Relaxed structures from a DFT study of a neutral B atom on Al's site in clean AlN(0001)-2×2 with Al adatoms

They can include metastable forms and reference structures, such as a clean host or a free molecule. Learned potentials proposed many of the starting structures, and made any amorphous part.

A slab (Al62B4F9H9N60), relaxed in r2SCAN+rVV10 with the first 45 atoms held:
144
Lattice="10.7519 0 0 -5.3759 9.3114 0 0 0 27.5" pbc="T T F"
F 0.502 0.077 6
F 2.504 1.078 6
F 7.746 1.948 6
F 5.878 3.181 6
F 7.88 4.182 6
F 2.37 5.052 6
F 0.502 6.285 6
F 2.504 7.286 6
F -3.006 8.156 6
B 1.792 0 6.457
B 7.168 3.104 6.457
B 1.792 6.208 6.457
H 7.168 0 6.987
H -0.896 1.552 6.987
H 4.48 1.552 6.987
H 1.792 3.104 6.987
H -0.896 4.656 6.987
H 4.48 4.656 6.987
H -3.584 6.208 6.987
H -0.896 7.76 6.987
H 4.48 7.76 6.987
N 1.792 0 7.997
N 7.168 0 7.997
N -0.896 1.552 7.997
N 4.48 1.552 7.997
N 1.792 3.104 7.997
N 7.168 3.104 7.997
N -0.896 4.656 7.997
N 4.48 4.656 7.997
N -3.584 6.208 7.997
N 1.792 6.208 7.997
N -0.896 7.76 7.997
N 4.48 7.76 7.997
Al 3.584 0 8.585
Al 8.96 0 8.585
Al 0.896 1.552 8.585
Al 6.272 1.552 8.585
Al -1.792 3.104 8.585
Al 3.584 3.104 8.585
Al 0.896 4.656 8.585
Al 6.272 4.656 8.585
Al -1.792 6.208 8.585
Al 3.584 6.208 8.585
Al -4.48 7.76 8.585
Al 0.896 7.76 8.585
N 3.591 -0.001 10.472
N 8.961 0 10.465
N 6.27 1.545 10.472
N 0.89 1.559 10.467
N -1.783 3.104 10.472
N 3.583 3.105 10.465
N 0.892 4.65 10.472
N 6.269 4.664 10.467
N -1.793 6.207 10.465
N 3.591 6.209 10.472
N 0.893 7.765 10.467
N 6.268 7.752 10.472
Al 1.788 0.002 11.072
Al -0.893 1.554 11.097
Al 4.481 1.551 11.091
Al 1.786 3.102 11.091
Al 7.168 3.108 11.072
Al -0.895 4.654 11.097
Al 4.484 4.66 11.091
Al 1.791 6.209 11.078
Al 7.165 6.206 11.097
Al -0.892 7.759 11.091
Al 4.481 7.758 11.097
Al 1.791 9.307 11.091
N 1.784 0.004 12.957
N -0.893 1.551 12.978
N 4.479 1.553 12.971
N 1.785 3.1 12.968
N 7.168 3.113 12.958
N -0.897 4.657 12.977
N 4.487 4.659 12.968
N 1.79 6.211 12.968
N 7.167 6.205 12.978
N -0.889 7.754 12.968
N 4.479 7.761 12.977
N 1.793 9.303 12.968
Al 8.957 0.002 13.59
Al 0.898 1.55 13.606
Al 6.285 1.554 13.562
Al 3.578 3.114 13.568
Al 8.955 3.103 13.584
Al 0.9 4.656 13.585
Al 6.272 4.654 13.606
Al -1.792 6.211 13.59
Al 3.582 6.205 13.584
Al -4.476 7.763 13.584
Al 0.897 7.759 13.606
Al -1.8 9.301 13.562
N 6.293 1.553 15.429
N 3.573 3.123 15.432
N -1.803 9.293 15.429
N 8.953 0.005 15.466
N 0.899 1.552 15.512
N 8.952 3.099 15.463
N 0.904 4.653 15.463
N 6.271 4.653 15.512
N -1.793 6.216 15.466
N 3.582 6.2 15.463
N -4.472 7.764 15.463
N 0.895 7.762 15.512
Al 4.48 1.552 15.975
Al 7.171 0.023 16.102
Al 9.836 1.553 16.093
Al 1.809 3.119 16.102
Al 7.172 3.081 16.103
Al 4.458 4.648 16.102
Al -0.896 4.656 16.064
Al -3.575 6.225 16.093
Al 1.802 6.191 16.094
Al -0.918 7.768 16.102
Al 4.48 7.759 16.064
Al -3.566 9.297 16.103
N 4.48 1.552 17.76
N -0.896 4.656 17.895
N 4.48 7.759 17.896
N 7.164 0.023 18.015
N 9.837 1.552 17.995
N 1.814 3.112 18.015
N 7.164 3.081 18.016
N 4.462 4.641 18.015
N -3.575 6.224 17.995
N 1.801 6.192 17.996
N -0.914 7.775 18.015
N -3.562 9.303 18.016
Al 0.892 1.552 18.425
Al 6.274 4.659 18.425
Al 0.898 7.757 18.426
Al 3.634 0.087 18.661
Al 6.172 1.552 18.661
Al 3.634 3.017 18.66
Al -1.782 3.13 18.665
Al 0.869 4.652 18.665
Al -1.774 6.186 18.664
Al 3.601 6.229 18.665
Al 6.244 7.764 18.665
Al 3.594 9.285 18.664
B 4.48 1.552 19.891
Al -0.896 4.656 20.483
Al 4.479 7.76 20.484

A slab (Al62B4F9H9N60), relaxed in r2SCAN+rVV10 with the first 45 atoms held:
144
Lattice="10.7519 0 0 -5.3759 9.3114 0 0 0 27.5" pbc="T T F"
F 0.502 0.077 6
F 2.504 1.078 6
F 7.746 1.948 6
F 5.878 3.181 6
F 7.88 4.182 6
F 2.37 5.052 6
F 0.502 6.285 6
F 2.504 7.286 6
F -3.006 8.156 6
B 1.792 0 6.457
B 7.168 3.104 6.457
B 1.792 6.208 6.457
H 7.168 0 6.987
H -0.896 1.552 6.987
H 4.48 1.552 6.987
H 1.792 3.104 6.987
H -0.896 4.656 6.987
H 4.48 4.656 6.987
H -3.584 6.208 6.987
H -0.896 7.76 6.987
H 4.48 7.76 6.987
N 1.792 0 7.997
N 7.168 0 7.997
N -0.896 1.552 7.997
N 4.48 1.552 7.997
N 1.792 3.104 7.997
N 7.168 3.104 7.997
N -0.896 4.656 7.997
N 4.48 4.656 7.997
N -3.584 6.208 7.997
N 1.792 6.208 7.997
N -0.896 7.76 7.997
N 4.48 7.76 7.997
Al 3.584 0 8.585
Al 8.96 0 8.585
Al 0.896 1.552 8.585
Al 6.272 1.552 8.585
Al -1.792 3.104 8.585
Al 3.584 3.104 8.585
Al 0.896 4.656 8.585
Al 6.272 4.656 8.585
Al -1.792 6.208 8.585
Al 3.584 6.208 8.585
Al -4.48 7.76 8.585
Al 0.896 7.76 8.585
N 8.959 0 10.466
N 6.271 1.544 10.471
N 0.89 1.555 10.467
N -1.784 3.104 10.473
N 3.584 3.103 10.464
N 0.89 4.651 10.47
N 6.272 4.662 10.467
N -1.792 6.209 10.466
N 3.591 6.211 10.47
N 0.891 7.768 10.47
N 6.268 7.752 10.473
N -1.785 9.309 10.471
Al 1.791 0 11.077
Al 4.484 1.545 11.087
Al -0.895 1.552 11.096
Al 1.784 3.101 11.083
Al 7.168 3.104 11.077
Al -0.898 4.655 11.097
Al 4.486 4.662 11.083
Al 1.789 6.212 11.074
Al 7.167 6.206 11.096
Al -0.893 7.76 11.099
Al 4.482 7.761 11.097
Al 1.79 9.309 11.099
N 1.792 0.001 12.966
N -0.894 1.549 12.976
N 4.483 1.546 12.962
N 1.783 3.1 12.955
N 7.167 3.105 12.966
N -0.901 4.658 12.978
N 4.488 4.661 12.955
N -3.582 6.204 12.976
N 1.788 6.215 12.961
N -0.893 7.757 12.982
N 4.48 7.765 12.978
N 1.792 9.307 12.982
Al 3.582 3.107 13.534
Al 8.959 0.005 13.601
Al 0.897 1.55 13.596
Al 6.274 1.553 13.585
Al 8.958 3.099 13.588
Al 0.899 4.658 13.571
Al 6.273 4.654 13.596
Al -1.795 6.211 13.601
Al 3.581 6.206 13.571
Al -4.475 7.758 13.588
Al 0.896 7.76 13.611
Al -1.794 9.31 13.585
N 3.578 3.113 15.381
N 0.907 4.655 15.444
N 3.579 6.198 15.444
N 3.583 0.004 15.467
N 8.956 0.009 15.483
N 0.904 1.552 15.495
N 6.269 1.555 15.467
N 8.963 3.092 15.467
N 6.267 4.649 15.495
N -1.798 6.215 15.483
N -4.471 7.751 15.467
N 0.894 7.764 15.517
Al 4.459 1.588 16.033
Al 7.17 0.025 16.113
Al -0.891 1.552 16.117
Al 1.827 3.119 16.05
Al 7.179 3.091 16.099
Al 4.45 4.633 16.05
Al -0.885 4.652 16.064
Al 1.802 6.19 16.086
Al 7.166 6.204 16.117
Al 4.478 7.748 16.064
Al -0.919 7.771 16.113
Al -3.579 9.295 16.1
N 4.341 1.792 17.871
N -0.843 4.642 17.894
N 4.466 7.707 17.894
N 7.14 0.047 18.027
N -0.843 1.548 18.026
N 2 3.124 17.95
N 7.192 3.087 17.992
N 4.359 4.486 17.95
N 1.799 6.195 17.982
N 7.145 6.159 18.026
N -0.922 7.807 18.027
N -3.582 9.283 17.992
B 3.588 3.097 18.304
Al 0.898 7.756 18.442
Al 1.001 1.588 18.494
Al 6.188 4.583 18.494
Al 0.951 4.62 18.648
Al 3.588 6.142 18.648
Al 3.572 0.108 18.688
Al 6.184 1.616 18.688
Al -1.755 3.122 18.663
Al -1.769 6.165 18.665
Al 6.238 7.737 18.663
Al 3.61 9.27 18.665
Al 4.206 2.027 20.229
Al -0.812 4.628 20.461
Al 4.462 7.672 20.461

A slab (Al62B4F9H9N60), relaxed in r2SCAN+rVV10 with the first 45 atoms held:
144
Lattice="10.7519 0 0 -5.3759 9.3114 0 0 0 27.5" pbc="T T F"
F 0.502 0.077 6
F 2.504 1.078 6
F 7.746 1.948 6
F 5.878 3.181 6
F 7.88 4.182 6
F 2.37 5.052 6
F 0.502 6.285 6
F 2.504 7.286 6
F -3.006 8.156 6
B 1.792 0 6.457
B 7.168 3.104 6.457
B 1.792 6.208 6.457
H 7.168 0 6.987
H -0.896 1.552 6.987
H 4.48 1.552 6.987
H 1.792 3.104 6.987
H -0.896 4.656 6.987
H 4.48 4.656 6.987
H -3.584 6.208 6.987
H -0.896 7.76 6.987
H 4.48 7.76 6.987
N 1.792 0 7.997
N 7.168 0 7.997
N -0.896 1.552 7.997
N 4.48 1.552 7.997
N 1.792 3.104 7.997
N 7.168 3.104 7.997
N -0.896 4.656 7.997
N 4.48 4.656 7.997
N -3.584 6.208 7.997
N 1.792 6.208 7.997
N -0.896 7.76 7.997
N 4.48 7.76 7.997
Al 3.584 0 8.585
Al 8.96 0 8.585
Al 0.896 1.552 8.585
Al 6.272 1.552 8.585
Al -1.792 3.104 8.585
Al 3.584 3.104 8.585
Al 0.896 4.656 8.585
Al 6.272 4.656 8.585
Al -1.792 6.208 8.585
Al 3.584 6.208 8.585
Al -4.48 7.76 8.585
Al 0.896 7.76 8.585
N 3.595 0 10.47
N 6.27 1.545 10.474
N 0.892 1.559 10.467
N -1.786 3.106 10.47
N 3.587 3.104 10.464
N 0.891 4.652 10.47
N 6.268 4.662 10.47
N -1.793 6.209 10.467
N 3.591 6.207 10.474
N 6.267 7.75 10.47
N 0.892 7.766 10.47
N 3.582 9.309 10.463
Al 4.482 1.55 11.096
Al 9.853 1.554 11.084
Al 1.792 3.107 11.084
Al 7.166 3.107 11.078
Al -0.895 4.655 11.096
Al 4.484 4.657 11.097
Al 1.79 6.21 11.078
Al 7.164 6.205 11.097
Al -0.892 7.761 11.097
Al 4.48 7.757 11.096
Al -3.582 9.309 11.064
Al 1.789 9.308 11.097
N -3.582 9.308 12.946
N 4.479 1.553 12.976
N 9.851 1.551 12.957
N 1.795 3.107 12.957
N 7.166 3.109 12.968
N -0.897 4.657 12.977
N 4.485 4.654 12.978
N 1.788 6.212 12.968
N 7.165 6.203 12.978
N -0.891 7.76 12.978
N 4.479 7.761 12.977
N 1.791 9.306 12.978
Al 0.897 1.55 13.546
Al 8.96 0.005 13.587
Al 6.277 1.554 13.585
Al 3.58 3.106 13.587
Al 8.959 3.1 13.581
Al 0.901 4.655 13.581
Al 6.273 4.654 13.611
Al -1.794 6.211 13.59
Al 3.58 6.204 13.585
Al -4.475 7.764 13.581
Al 0.897 7.758 13.611
Al -1.798 9.31 13.581
N 0.896 1.551 15.411
N 3.568 0 15.462
N 8.967 0.013 15.465
N 6.284 1.553 15.46
N -1.785 3.091 15.462
N 3.569 3.104 15.465
N 0.904 4.644 15.462
N 6.272 4.655 15.518
N -1.798 6.218 15.463
N 3.578 6.198 15.46
N -4.472 7.773 15.462
N 0.896 7.759 15.517
Al 1.779 0.022 16.069
Al 7.188 0.017 16.101
Al -0.87 1.553 16.068
Al 4.485 1.552 16.066
Al 1.779 3.081 16.068
Al 7.188 3.087 16.102
Al 4.455 4.647 16.102
Al -0.898 4.66 16.066
Al -3.58 6.234 16.101
Al 1.797 6.182 16.102
Al -0.921 7.769 16.101
Al 4.478 7.755 16.066
N 4.502 1.552 17.893
N -0.907 4.674 17.893
N 4.469 7.741 17.893
N 7.226 0.018 18.001
N 1.662 0.225 17.987
N -0.637 1.552 17.987
N 1.662 2.879 17.987
N 7.226 3.087 18.002
N 4.436 4.615 18.002
N 1.778 6.149 18.002
N -3.598 6.267 18.001
N -0.94 7.801 18.001
B 0.896 1.552 18.091
Al 6.272 4.656 18.446
Al 0.896 7.76 18.447
Al 3.544 0.09 18.675
Al 6.274 1.552 18.669
Al 3.544 3.014 18.674
Al -1.694 3.114 18.675
Al 0.838 4.576 18.675
Al -1.793 6.209 18.668
Al 3.583 6.206 18.669
Al 6.214 7.839 18.675
Al 3.682 9.301 18.674
Al 4.529 1.552 20.49
Al -0.92 4.698 20.49
Al 4.456 7.719 20.49

A slab (Al62B4F9H9N60), relaxed in r2SCAN+rVV10 with the first 45 atoms held:
144
Lattice="10.7519 0 0 -5.3759 9.3114 0 0 0 27.5" pbc="T T F"
F 0.502 0.077 6
F 2.504 1.078 6
F 7.746 1.948 6
F 5.878 3.181 6
F 7.88 4.182 6
F 2.37 5.052 6
F 0.502 6.285 6
F 2.504 7.286 6
F -3.006 8.156 6
B 1.792 0 6.457
B 7.168 3.104 6.457
B 1.792 6.208 6.457
H 7.168 0 6.987
H -0.896 1.552 6.987
H 4.48 1.552 6.987
H 1.792 3.104 6.987
H -0.896 4.656 6.987
H 4.48 4.656 6.987
H -3.584 6.208 6.987
H -0.896 7.76 6.987
H 4.48 7.76 6.987
N 1.792 0 7.997
N 7.168 0 7.997
N -0.896 1.552 7.997
N 4.48 1.552 7.997
N 1.792 3.104 7.997
N 7.168 3.104 7.997
N -0.896 4.656 7.997
N 4.48 4.656 7.997
N -3.584 6.208 7.997
N 1.792 6.208 7.997
N -0.896 7.76 7.997
N 4.48 7.76 7.997
Al 3.584 0 8.585
Al 8.96 0 8.585
Al 0.896 1.552 8.585
Al 6.272 1.552 8.585
Al -1.792 3.104 8.585
Al 3.584 3.104 8.585
Al 0.896 4.656 8.585
Al 6.272 4.656 8.585
Al -1.792 6.208 8.585
Al 3.584 6.208 8.585
Al -4.48 7.76 8.585
Al 0.896 7.76 8.585
N 8.958 -0.001 10.467
N 6.271 1.545 10.464
N 0.894 1.559 10.471
N -1.786 3.104 10.474
N 3.583 3.106 10.458
N 0.893 4.647 10.474
N 6.267 4.66 10.472
N -1.79 6.209 10.467
N 3.593 6.206 10.474
N 0.891 7.768 10.471
N 6.269 7.755 10.474
N -1.785 9.31 10.464
Al 1.797 0.003 11.079
Al 7.161 0.003 11.098
Al -0.893 1.554 11.091
Al 4.481 1.55 11.073
Al 1.796 3.101 11.098
Al 7.163 3.1 11.079
Al -0.895 4.654 11.095
Al 4.48 4.651 11.098
Al 1.791 6.21 11.072
Al 7.165 6.205 11.091
Al -0.896 7.767 11.098
Al 4.481 7.758 11.096
N 4.479 1.553 12.928
N 1.805 0.008 12.971
N 7.156 0.008 12.981
N -0.893 1.551 12.968
N 1.807 3.096 12.981
N 7.155 3.096 12.971
N 4.479 4.639 12.981
N -0.897 4.657 12.977
N 1.79 6.211 12.957
N 7.167 6.204 12.967
N -0.897 7.774 12.981
N 4.479 7.761 12.977
Al 3.604 0.038 13.599
Al 8.95 0.006 13.579
Al 0.895 1.55 13.593
Al 6.23 1.553 13.599
Al 3.606 3.066 13.604
Al 8.948 3.098 13.574
Al 0.907 4.652 13.574
Al 6.274 4.655 13.593
Al -1.792 6.22 13.579
Al 3.582 6.196 13.574
Al -4.468 7.767 13.574
Al 0.898 7.757 13.593
N 8.922 3.09 15.448
N 0.927 4.631 15.448
N 3.59 6.168 15.448
N -4.449 7.786 15.448
N 8.922 0.014 15.451
N 3.677 0.162 15.493
N 0.882 1.552 15.487
N 6.085 1.552 15.493
N 3.677 2.942 15.495
N 6.279 4.667 15.486
N -1.785 6.247 15.451
N 0.903 7.747 15.486
Al -0.896 4.655 16.039
Al 4.48 7.759 16.039
Al 1.839 0.027 16.072
Al 7.12 0.027 16.071
B 4.479 1.552 16.063
Al 9.826 1.552 16.082
Al 1.838 3.077 16.071
Al 7.121 3.077 16.071
Al 4.48 4.602 16.071
Al -3.57 6.234 16.083
Al 1.807 6.182 16.083
Al -0.896 7.814 16.071
N 4.48 1.552 17.612
N -0.896 4.655 17.869
N 4.48 7.759 17.869
N 7.17 0.01 17.964
N 9.839 1.552 17.982
N 1.8 3.111 17.964
N 7.17 3.093 17.964
N 4.47 4.652 17.964
N -3.576 6.222 17.982
N 1.801 6.193 17.983
N -0.906 7.763 17.964
N -3.576 9.304 17.965
Al 0.896 1.552 18.426
Al 6.272 4.656 18.426
Al 0.896 7.759 18.428
Al 3.621 0.064 18.537
Al 6.198 1.552 18.536
Al 3.621 3.039 18.534
Al -1.786 3.131 18.632
Al 0.869 4.647 18.633
Al -1.771 6.188 18.631
Al 3.605 6.226 18.633
Al 6.245 7.768 18.633
Al 3.59 9.283 18.631
Al 4.48 1.552 20.372
Al -0.897 4.655 20.45
Al 4.479 7.759 20.451

A slab (Al62B4F9H9N60), relaxed in r2SCAN+rVV10 with the first 45 atoms held:
144
Lattice="10.7519 0 0 -5.3759 9.3114 0 0 0 27.5" pbc="T T F"
F 0.502 0.077 6
F 2.504 1.078 6
F 7.746 1.948 6
F 5.878 3.181 6
F 7.88 4.182 6
F 2.37 5.052 6
F 0.502 6.285 6
F 2.504 7.286 6
F -3.006 8.156 6
B 1.792 0 6.457
B 7.168 3.104 6.457
B 1.792 6.208 6.457
H 7.168 0 6.987
H -0.896 1.552 6.987
H 4.48 1.552 6.987
H 1.792 3.104 6.987
H -0.896 4.656 6.987
H 4.48 4.656 6.987
H -3.584 6.208 6.987
H -0.896 7.76 6.987
H 4.48 7.76 6.987
N 1.792 0 7.997
N 7.168 0 7.997
N -0.896 1.552 7.997
N 4.48 1.552 7.997
N 1.792 3.104 7.997
N 7.168 3.104 7.997
N -0.896 4.656 7.997
N 4.48 4.656 7.997
N -3.584 6.208 7.997
N 1.792 6.208 7.997
N -0.896 7.76 7.997
N 4.48 7.76 7.997
Al 3.584 0 8.585
Al 8.96 0 8.585
Al 0.896 1.552 8.585
Al 6.272 1.552 8.585
Al -1.792 3.104 8.585
Al 3.584 3.104 8.585
Al 0.896 4.656 8.585
Al 6.272 4.656 8.585
Al -1.792 6.208 8.585
Al 3.584 6.208 8.585
Al -4.48 7.76 8.585
Al 0.896 7.76 8.585
N 3.591 0.002 10.475
N 8.96 0.002 10.467
N 6.266 1.545 10.474
N 0.89 1.556 10.461
N -1.783 3.104 10.475
N 3.586 3.104 10.458
N 0.891 4.651 10.465
N 6.266 4.663 10.47
N -1.792 6.206 10.467
N 3.59 6.206 10.475
N 0.893 7.765 10.47
N 6.27 7.754 10.473
Al 1.789 0.006 11.078
Al -0.888 1.554 11.097
Al 4.478 1.555 11.098
Al 1.789 3.101 11.07
Al 7.167 3.106 11.073
Al -0.89 4.654 11.098
Al 4.48 4.653 11.098
Al 1.788 6.205 11.079
Al 7.165 6.206 11.095
Al -0.893 7.761 11.092
Al 4.481 7.759 11.092
Al 1.789 9.309 11.095
N 1.79 3.098 12.926
N 1.786 0.017 12.968
N -0.879 1.554 12.979
N 4.469 1.564 12.982
N 7.164 3.109 12.958
N 4.474 4.644 12.981
N -0.882 4.653 12.982
N 1.785 6.198 12.971
N 7.167 6.204 12.976
N -0.891 7.758 12.969
N 4.48 7.763 12.969
N 1.791 9.308 12.977
Al 8.964 0.009 13.582
Al 0.917 1.586 13.614
Al 6.268 1.557 13.576
Al 3.538 3.107 13.597
Al 8.955 3.1 13.572
Al 0.922 4.619 13.592
Al 6.266 4.652 13.598
Al -1.787 6.205 13.581
Al 3.582 6.208 13.57
Al -4.474 7.77 13.577
Al 0.899 7.751 13.599
Al -1.796 9.307 13.572
N 8.942 3.097 15.442
N 3.587 6.215 15.437
N -1.791 9.294 15.442
N 8.976 0.032 15.456
N 6.245 1.562 15.45
N 0.99 1.715 15.528
N 3.382 3.112 15.487
N 1.004 4.485 15.484
N 6.241 4.651 15.498
N -1.771 6.189 15.453
N 0.908 7.73 15.498
N -4.461 7.79 15.453
Al 4.421 1.566 16.035
B 1.805 3.126 16.048
Al -0.855 4.612 16.036
Al 1.815 0.038 16.077
Al 7.176 0.021 16.084
Al -0.875 1.591 16.076
Al 7.165 3.09 16.084
Al 4.406 4.646 16.069
Al 1.82 6.139 16.07
Al -3.571 6.226 16.084
Al -0.907 7.751 16.083
Al 4.486 7.77 16.052
N 1.81 3.136 17.65
N 4.474 1.552 17.859
N -0.893 4.65 17.859
N 4.482 7.763 17.878
N 1.796 0.005 17.97
N 7.17 0.024 17.992
N -0.894 1.558 17.969
N 7.171 3.098 17.985
N 4.457 4.664 17.957
N -3.565 6.222 17.992
N 1.81 6.191 17.958
N -0.903 7.76 17.985
Al 0.934 1.619 18.335
Al 6.256 4.662 18.407
Al 0.909 7.749 18.407
Al 3.542 3.088 18.515
Al 0.903 4.611 18.516
Al 3.589 0.026 18.642
Al 6.218 1.568 18.64
Al -1.772 3.121 18.642
Al -1.751 6.169 18.639
Al 3.599 6.234 18.649
Al 6.244 7.776 18.646
Al 3.612 9.296 18.645
Al 4.377 1.623 20.417
Al -0.785 4.602 20.417
Al 4.475 7.753 20.462

A slab (Al62B4F9H9N60), relaxed in r2SCAN+rVV10 with the first 45 atoms held:
144
Lattice="10.7519 0 0 -5.3759 9.3114 0 0 0 27.5" pbc="T T F"
F 0.502 0.077 6
F 2.504 1.078 6
F 7.746 1.948 6
F 5.878 3.181 6
F 7.88 4.182 6
F 2.37 5.052 6
F 0.502 6.285 6
F 2.504 7.286 6
F -3.006 8.156 6
B 1.792 0 6.457
B 7.168 3.104 6.457
B 1.792 6.208 6.457
H 7.168 0 6.987
H -0.896 1.552 6.987
H 4.48 1.552 6.987
H 1.792 3.104 6.987
H -0.896 4.656 6.987
H 4.48 4.656 6.987
H -3.584 6.208 6.987
H -0.896 7.76 6.987
H 4.48 7.76 6.987
N 1.792 0 7.997
N 7.168 0 7.997
N -0.896 1.552 7.997
N 4.48 1.552 7.997
N 1.792 3.104 7.997
N 7.168 3.104 7.997
N -0.896 4.656 7.997
N 4.48 4.656 7.997
N -3.584 6.208 7.997
N 1.792 6.208 7.997
N -0.896 7.76 7.997
N 4.48 7.76 7.997
Al 3.584 0 8.585
Al 8.96 0 8.585
Al 0.896 1.552 8.585
Al 6.272 1.552 8.585
Al -1.792 3.104 8.585
Al 3.584 3.104 8.585
Al 0.896 4.656 8.585
Al 6.272 4.656 8.585
Al -1.792 6.208 8.585
Al 3.584 6.208 8.585
Al -4.48 7.76 8.585
Al 0.896 7.76 8.585
N 3.584 3.104 10.438
N 3.595 0.016 10.479
N 8.96 0 10.466
N 6.253 1.549 10.479
N 0.904 1.57 10.476
N -1.783 3.104 10.466
N 0.904 4.638 10.479
N 6.252 4.658 10.476
N -1.792 6.208 10.465
N 3.596 6.192 10.479
N 0.891 7.767 10.463
N 6.268 7.752 10.467
Al 1.791 0.002 11.066
Al 7.158 0.005 11.086
Al -0.883 1.557 11.086
Al 4.459 1.589 11.119
Al 1.834 3.102 11.118
Al 7.167 3.106 11.066
Al 4.461 4.618 11.118
Al -0.886 4.652 11.086
Al 1.79 6.21 11.065
Al 7.157 6.198 11.086
Al 4.479 7.749 11.086
Al -0.896 7.771 11.086
N 7.178 3.108 12.945
N 1.783 6.224 12.943
N -3.593 9.304 12.945
N 7.144 0.023 12.96
N -0.857 1.558 12.961
N 4.381 1.723 13.022
N 1.99 3.101 13.021
N 4.384 4.483 13.021
N -0.863 4.65 12.961
N 7.143 6.177 12.961
N 4.468 7.729 12.961
N -0.904 7.791 12.96
Al 3.563 0.049 13.56
Al 8.958 0.003 13.561
Al 0.951 1.561 13.583
Al 6.24 1.595 13.56
Al -1.783 3.101 13.561
B 3.581 3.108 13.595
Al 0.954 4.648 13.558
Al 6.236 4.612 13.583
Al -1.794 6.211 13.561
Al 3.562 6.154 13.558
Al 0.89 7.77 13.582
Al 6.27 7.75 13.561
N 3.582 3.108 15.207
N 8.955 0.007 15.43
N 6.283 1.559 15.425
N 8.961 3.097 15.432
N 0.907 4.662 15.422
N -1.795 6.215 15.43
N 3.573 6.201 15.422
N -4.475 7.755 15.432
N -1.803 9.306 15.425
N 0.9 1.546 15.473
N 6.275 4.65 15.472
N 0.893 7.765 15.476
Al 4.469 1.571 15.957
Al 1.822 3.119 15.988
Al 4.452 4.637 15.988
Al -0.89 4.657 16.024
Al 4.476 7.755 16.024
Al 7.174 0.02 16.06
Al 9.842 1.551 16.061
Al 7.183 3.089 16.063
Al -3.576 6.219 16.061
Al 1.797 6.198 16.059
Al -0.917 7.765 16.06
Al -3.579 9.291 16.063
N 4.467 1.575 17.796
N 1.816 3.126 17.893
N 4.449 4.646 17.893
N -0.895 4.658 17.853
N 4.477 7.76 17.853
N 7.171 0.02 17.962
N 9.845 1.552 17.964
N 7.176 3.097 17.961
N -3.579 6.217 17.964
N 1.795 6.202 17.953
N -0.915 7.767 17.962
N -3.582 9.3 17.961
Al 0.908 1.571 18.376
Al 6.249 4.655 18.377
Al 0.893 7.764 18.408
Al 3.6 0.048 18.599
Al 6.222 1.562 18.598
Al -1.775 3.133 18.628
Al 3.595 3.085 18.592
Al 0.876 4.651 18.597
Al -1.774 6.18 18.627
Al 3.598 6.222 18.597
Al 6.238 7.759 18.628
Al 3.598 9.282 18.626
Al 4.465 1.579 20.418
Al -0.862 4.648 20.434
Al 4.469 7.726 20.434
